Relaxed crystal structures

Ti23Te10 (C2/m), relaxed in PBEsol:
{"group": "C2/m", "cell": {"a": 23.709, "b": 3.572, "c": 16.839, "beta": 118.15}, "sites": [["Ti", "2a", 0, 0, 0], ["Ti", "4i", 0.5144, 0, 0.3078], ["Ti", "4i", 0.0859, 0, 0.8135], ["Ti", "4i", 0.5498, 0, 0.923], ["Ti", "4i", 0.149, 0, 0.0406], ["Ti", "4i", 0.5942, 0, 0.116], ["Ti", "4i", 0.202, 0, 0.2667], ["Ti", "4i", 0.0377, 0, 0.1933], ["Ti", "4i", 0.1203, 0, 0.4273], ["Ti", "4i", 0.5748, 0, 0.5133], ["Ti", "4i", 0.1769, 0, 0.6525], ["Ti", "4i", 0.0154, 0, 0.5881], ["Te", "4i", 0.6748, 0, 0.9346], ["Te", "4i", 0.7318, 0, 0.1698], ["Te", "4i", 0.6319, 0, 0.3073], ["Te", "4i", 0.7075, 0, 0.5548], ["Te", "4i", 0.6081, 0, 0.7002]]}
